Relaxed surfaces of Ba6IrO2 (C2/c)

Miller indices refer to the conventional cell with roughly a = 16.2 Å, b = 13.4 Å, c = 8.0 Å, beta = 109.2°. A slab's termination, or an adsorbate's site, needn't be the most stable one. Unless it was free, the lattice is the bulk crystal's, which may come from another functional.

A (311) slab (36 Ba, 6 Ir and 12 O atoms, net moment 1.5 μB), relaxed in r2SCAN+rVV10 with the first 23 atoms held:
54
Lattice="14.4241 0 0 0.3338 15.3485 0 0 0 28.3933" pbc="T T F"
Ba 9.027 5.925 11.952
Ba 3.029 11.153 12.305
Ba 9.915 13.013 12.63
Ba 4.18 0.49 12.894
O 9.224 0.106 12.967
Ba 10.947 1.782 13.131
Ba 11.049 9.337 13.094
Ir 7.983 8.489 13.299
O 6.366 1.446 13.607
Ba 5.06 7.561 13.567
O 11.39 11.493 14.114
Ba 12.696 5.378 14.154
Ir 9.773 4.45 14.422
Ba 6.707 3.602 14.627
Ba 6.809 11.157 14.59
Ba 13.576 12.449 14.827
O 8.532 12.833 14.754
Ba 8.175 15.275 15.091
Ba 0.303 1.786 15.415
Ba 8.729 7.014 15.769
Ba 1.191 8.874 16.093
O 0.834 11.316 16.43
Ba 10.214 11.7 16.357
Ba 2.69 10.475 8.688
Ba 4.021 6.042 9.411
Ba 3.42 1.909 9.453
Ba 14.291 4.564 9.688
Ba 5.621 13.621 9.731
O 2.35 4.274 9.893
Ir 2.954 12.999 10.134
O 5.297 0.592 10.58
Ba 6.768 9.376 10.624
Ir 3.759 8.576 10.989
Ba 1.025 14.998 11.184
Ba 7.506 1.39 11.4
O 2.261 1.527 11.569
Ba 0.84 7.71 11.807
O 14.492 5.346 11.922
Ba 2.115 3.937 12.409
Ba 2.43 5.228 16.644
Ba 2.614 12.944 16.599
Ir 13.755 4.265 16.809
Ba 10.764 3.443 17.031
O 12.357 12.675 17.087
O 2.665 7.423 17.477
Ba 3.882 1.188 17.85
Ir 1.137 0.241 18.047
Ba 12.714 14.863 18.018
Ba 12.871 6.935 18.241
O 14.495 8.737 18.467
Ba 13.876 11.168 18.519
Ba 0.17 2.969 19.311
Ba 2.148 8.059 19.609
Ba 1.871 14.41 20.599

A (11-2) slab (36 Ba, 6 Ir and 12 O atoms, net moment 2.2 μB), relaxed in r2SCAN+rVV10 with the first 21 atoms held:
54
Lattice="10.2579 0 0 1.5369 19.9428 0 0 0 26.8149" pbc="T T F"
Ba 9.952 2.157 11.419
Ba 9.041 14.192 11.648
O 10.187 8.964 11.744
Ir 3.764 6.399 11.866
Ba 1.603 10.868 11.922
Ba 8.183 10.253 12.468
Ir 6.022 14.722 12.525
O 9.856 12.157 12.646
Ba 0.744 6.928 12.743
Ba 10.091 18.964 12.972
Ba 3.072 15.229 13.241
O 0.262 0.601 13.279
Ba 3.885 19.372 13.562
Ba 3.455 3.983 13.75
Ba 4.557 7.755 14.389
Ba 5.665 12.309 14.577
O 7.75 11.137 14.86
Ba 6.478 16.452 14.898
Ba 9.716 12.717 15.167
Ba 7.268 4.81 15.396
O 9.951 19.524 15.493
Ba 9.03 4.147 8.074
Ba 1.891 0.813 8.288
O 1.915 18.994 8.497
Ba 8.447 0.155 8.566
O 10.079 2.071 8.743
Ba 10.448 8.672 9.258
Ir 6.502 3.849 9.398
Ba 3.573 4.73 9.445
Ba 2.416 16.874 9.404
O 2.167 9.793 9.72
Ba 4.271 8.796 9.894
Ba 5.146 13.508 10.14
Ba 6.915 17.72 10.377
O 8.039 0.472 11.002
Ba 5.919 1.746 11.153
Ba 6.852 5.801 11.34
Ir 4.734 16.666 11.44
Ba 6.221 0.798 15.607
Ba 9.972 1.605 15.574
Ir 3.731 17.186 15.978
Ir 4.171 5.393 16.387
O 7.766 2.636 16.485
Ba 8.35 9.578 16.63
O 10.33 10.916 16.728
Ba 10.933 17.736 16.75
Ba 1.367 6.103 16.957
Ba 2.256 10.507 17.187
Ba 3.736 15.033 17.696
O 5.219 1.042 17.949
Ba 3.584 2.922 18.045
Ba 5.05 19.05 18.129
Ba 5.225 6.745 18.703
Ba 7.344 2.134 18.78

A (42-1) slab (48 Ba, 8 Ir and 16 O atoms, net moment 4.9 μB), relaxed in r2SCAN+rVV10 with the first 42 atoms held:
72
Lattice="11.2081 0 0 -0.4482 20.502 0 0 0 31.5982" pbc="T T F"
Ir 1.373 11.043 12.214
Ba 10.167 9.315 12.349
O 0.171 3.18 12.359
O 3.488 2.91 12.566
Ba 4.252 17.278 12.576
Ir 1.838 15.55 12.711
Ba 5.089 1.158 12.976
O 4.006 7.36 13.108
Ba -0.267 13.49 13.111
Ba 4.862 5.022 13.15
Ba 0.258 18.14 13.688
Ba 5.648 9.185 13.922
Ba 1.669 2.996 14.339
Ba 6.611 14.543 14.573
Ba 2.456 7.159 15.111
O 3.311 4.821 15.154
Ba 7.136 19.193 15.151
Ba 2.228 11.023 15.285
Ir 5.031 17.133 15.551
O 3.829 9.271 15.695
Ba 2.617 15.405 15.685
Ba 8.359 2.867 15.913
O 7.146 9.001 15.903
Ir 5.945 1.138 16.047
Ba 8.748 7.248 16.313
O 7.665 13.451 16.445
Ba 3.392 19.58 16.447
Ba 8.52 11.112 16.487
Ba 4.365 3.729 17.025
Ba 9.306 15.275 17.259
Ba 5.328 9.087 17.676
Ba 10.718 0.131 17.91
Ba 6.114 13.25 18.448
Ba 0.034 4.782 18.488
O 6.97 10.911 18.49
Ba 5.887 17.114 18.622
Ir 9.138 2.722 18.888
Ba 6.724 0.994 19.022
O 7.488 15.361 19.032
Ba 0.809 8.957 19.25
O 10.805 15.092 19.24
Ir 9.603 7.229 19.384
Ba 9.866 1.987 8.188
O -0.206 17.401 9.331
Ba 0.651 11.407 9.429
Ba 1.385 15.713 9.637
O 0.172 1.296 9.739
Ba 0.867 19.508 9.894
Ba 1.931 3.052 10.596
Ba 8.999 17.473 10.579
Ba 2.865 8.313 11.238
O 10.377 19.185 11.741
Ba 3.577 13.09 11.858
Ba 10.003 0.999 12.024
Ba 9.876 4.987 12.067
Ba 0.931 13.081 19.488
Ba 0.99 17.136 19.712
Ba 7.5 5.248 19.804
O 0.152 19.507 19.838
Ba 8.181 9.963 20.406
Ba 2.033 0.716 20.918
Ba 9.102 15.073 21.072
Ir -0.131 10.252 21.674
Ba 9.781 19.147 21.786
Ba 9.807 2.608 21.932
O -0.339 16.854 21.907
O 0.076 0.826 22.239
Ir -0.124 12.727 22.292
Ba 10.512 7.385 22.358
Ba 2.386 10.969 22.887
Ba 0.928 15.383 23.359
Ba 9.582 11.574 24.27

A (51-1) slab (48 Ba, 8 Ir and 16 O atoms, net moment 2.6 μB), relaxed in r2SCAN+rVV10 with the first 34 atoms held:
72
Lattice="15.3521 0 0 -1.0151 16.3774 0 0 0 30.266" pbc="T T F"
Ba 13.225 15.814 12.406
Ba 12.451 6.581 12.629
O 12.753 1.495 12.889
Ba 4.204 7.546 12.888
Ba 3.035 0.54 13.217
Ba 10.59 0.476 13.185
O 10.017 6.515 13.156
Ir 5.662 5.041 13.548
Ba 8.921 8.781 13.744
Ba 0.658 9.737 13.999
Ba 6.668 2.297 14.085
Ba 13.757 3.253 14.34
Ir 1.664 6.993 14.537
O 12.66 5.52 14.929
Ba 4.29 11.494 14.867
Ba 12.087 11.558 14.9
Ba 3.121 4.489 15.196
O 9.925 10.539 15.195
Ba 10.227 5.454 15.455
Ba 8.437 12.598 15.679
O 8.739 7.513 15.939
Ba 0.191 13.563 15.938
Ba 6.577 6.493 16.234
O 6.004 12.532 16.205
Ba 14.374 6.558 16.267
Ir 1.648 11.059 16.597
Ba 4.907 14.799 16.794
Ba 11.996 15.755 17.049
Ba 2.654 8.314 17.135
Ba 9.743 9.27 17.39
Ir 13.002 13.01 17.586
Ba 1.292 1.134 17.917
Ba 9.089 1.198 17.949
O 8.647 11.537 17.978
Ba 7.537 13.739 8.277
Ba 3.724 16.244 8.676
Ba 11.347 15.676 8.774
O 1.587 15.389 9.051
Ba 1.096 0.858 9.649
Ba 8.291 1.402 9.816
O 13.977 0.529 10.05
Ir 8.766 15.141 10.474
Ba 12.828 2.73 10.723
Ba 1.187 13.807 10.756
Ba 4.701 3.731 10.956
Ir 5.769 1.016 11.447
Ba 9.904 12.688 11.41
O 0.301 15.886 11.788
Ba 8.311 5.408 11.879
Ba 0.738 5.494 11.935
O 13.88 4.541 12.094
Ba 6.012 14.741 12.097
O 6.839 0.224 18.216
Ba 14.465 10.5 18.25
Ba 5.338 2.245 18.501
Ba 6.217 11.532 18.503
O 4.831 13.599 19.087
Ba 10.415 12.581 19.236
Ba 2.618 12.671 19.239
O 2.973 2.257 19.294
Ba 12.351 3.27 19.387
Ir 13.993 0.708 19.711
Ba 1.961 4.324 20.205
Ba 14.019 14.384 20.2
Ba 5.878 15.564 20.418
Ir 9.797 2.055 20.501
O 5.789 1.511 20.957
Ba 10.401 16.346 21.366
Ba 3.347 1.087 21.511
Ba 7.487 3.072 21.694
O 1.675 2.816 22.014
Ba 14.93 1.896 22.423
